Relaxed crystal structures

LaOBr (P4/nmm), relaxed in PBEsol:
{"group": "P4/nmm", "origin": 2, "cell": {"a": 4.111, "c": 7.353}, "sites": [["La", "2c", 0.25, 0.25, 0.162], ["O", "2a", 0.75, 0.25, 0], ["Br", "2c", 0.25, 0.25, 0.6362]]}

AcOBr (P4/nmm), relaxed in r2SCAN:
{"group": "P4/nmm", "origin": 2, "cell": {"a": 4.307, "c": 7.602}, "sites": [["Ac", "2c", 0.25, 0.25, 0.1642], ["O", "2a", 0.75, 0.25, 0], ["Br", "2c", 0.25, 0.25, 0.6363]]}

La3O4Br (P4/mmm), relaxed in r2SCAN:
{"group": "P4/mmm", "cell": {"a": 4.107, "c": 9.529}, "sites": [["La", "1a", 0, 0, 0], ["La", "2h", 0.5, 0.5, 0.2637], ["O", "4i", 0, 0.5, 0.1558], ["Br", "1b", 0, 0, 0.5]]}

La3O4Br (R-3m), relaxed in r2SCAN:
{"group": "R-3m", "cell": {"a": 4.059, "c": 33.112}, "sites": [["La", "3a", 0, 0, 0], ["La", "6c", 0, 0, 0.2396], ["O", "6c", 0, 0, 0.306], ["O", "6c", 0, 0, 0.0832], ["Br", "3b", 0, 0, 0.5]]}

La4O5Br2 (P-4m2), relaxed in r2SCAN:
{"group": "P-4m2", "cell": {"a": 4.063, "c": 13.828}, "sites": [["O", "1a", 0, 0, 0], ["La", "2g", 0, 0.5, 0.1153], ["O", "2e", 0, 0, 0.2145], ["O", "2f", 0.5, 0.5, 0.1968], ["La", "2g", 0, 0.5, 0.7036], ["Br", "2g", 0, 0.5, 0.4111]]}

Y3O4Br (R-3m), relaxed in r2SCAN:
{"group": "R-3m", "cell": {"a": 3.784, "c": 31.961}, "sites": [["Y", "3a", 0, 0, 0], ["Y", "6c", 0, 0, 0.2403], ["O", "6c", 0, 0, 0.3059], ["O", "6c", 0, 0, 0.0855], ["Br", "3b", 0, 0, 0.5]]}

La3O4Br (Amm2), relaxed in r2SCAN:
{"group": "Amm2", "cell": {"a": 4.111, "b": 4.166, "c": 19.444}, "sites": [["La", "2a", 0, 0, 0], ["La", "2b", 0.5, 0, 0.6279], ["La", "2b", 0.5, 0, 0.3717], ["O", "2b", 0.5, 0, 0.0747], ["O", "2b", 0.5, 0, 0.9205], ["O", "2a", 0, 0, 0.5754], ["O", "2a", 0, 0, 0.4251], ["Br", "2a", 0, 0, 0.2356]]}

La3O4Br (Cm), relaxed in r2SCAN:
{"group": "Cm", "cell": {"a": 13.464, "b": 4.037, "c": 6.169, "beta": 109.34}, "sites": [["La", "2a", 0, 0, 0], ["La", "2a", 0.6345, 0, 0.5482], ["La", "2a", 0.351, 0, 0.4519], ["O", "2a", 0.5118, 0, 0.7702], ["O", "2a", 0.4763, 0, 0.2366], ["O", "2a", 0.834, 0, 0.613], ["O", "2a", 0.1504, 0, 0.3631], ["Br", "2a", 0.2327, 0, 0.937]]}

Ac3O4Br (Cm), relaxed in r2SCAN:
{"group": "Cm", "cell": {"a": 13.918, "b": 4.186, "c": 6.403, "beta": 109.52}, "sites": [["Ac", "2a", 0, 0, 0], ["Ac", "2a", 0.637, 0, 0.552], ["Ac", "2a", 0.352, 0, 0.4501], ["O", "2a", 0.5127, 0, 0.7691], ["O", "2a", 0.478, 0, 0.2362], ["O", "2a", 0.8362, 0, 0.6174], ["O", "2a", 0.1531, 0, 0.3654], ["Br", "2a", 0.2336, 0, 0.9378]]}

Li5OBr3 (P4/mmm), relaxed in r2SCAN:
{"group": "P4/mmm", "cell": {"a": 3.911, "c": 9.557}, "sites": [["O", "1a", 0, 0, 0], ["Li", "2f", 0, 0.5, 0], ["Li", "2g", 0, 0, 0.1988], ["Br", "2h", 0.5, 0.5, 0.2158], ["Br", "1b", 0, 0, 0.5], ["Li", "1d", 0.5, 0.5, 0.5]]}

Li5OBr3 (Immm), relaxed in r2SCAN:
{"group": "Immm", "cell": {"a": 3.922, "b": 6.145, "c": 12.351}, "sites": [["O", "2a", 0, 0, 0], ["Li", "2b", 0.5, 0, 0], ["Li", "8l", 0, 0.2129, 0.1127], ["Br", "2c", 0.5, 0.5, 0], ["Br", "4j", 0.5, 0, 0.2216]]}

Li5OBr3 (P4/mmm), relaxed in r2SCAN:
{"group": "P4/mmm", "cell": {"a": 6.224, "c": 3.912}, "sites": [["O", "1a", 0, 0, 0], ["Li", "1b", 0, 0, 0.5], ["Li", "4j", 0.2207, 0.2207, 0], ["Br", "2e", 0, 0.5, 0.5], ["Br", "1c", 0.5, 0.5, 0]]}

Li5OBr3 (Immm), relaxed in PBEsol:
{"group": "Immm", "cell": {"a": 3.885, "b": 6.081, "c": 12.274}, "sites": [["O", "2a", 0, 0, 0], ["Li", "2b", 0.5, 0, 0], ["Li", "8l", 0, 0.2152, 0.113], ["Br", "2c", 0.5, 0.5, 0], ["Br", "4j", 0.5, 0, 0.2222]]}

Li5OBr3 (Immm), relaxed in PBE0:
{"group": "Immm", "cell": {"a": 3.919, "b": 6.138, "c": 12.333}, "sites": [["Li", "2a", 0, 0, 0], ["Li", "8l", 0, 0.2881, 0.3875], ["O", "2b", 0, 0.5, 0.5], ["Br", "2d", 0.5, 0, 0.5], ["Br", "4i", 0, 0, 0.2219]]}
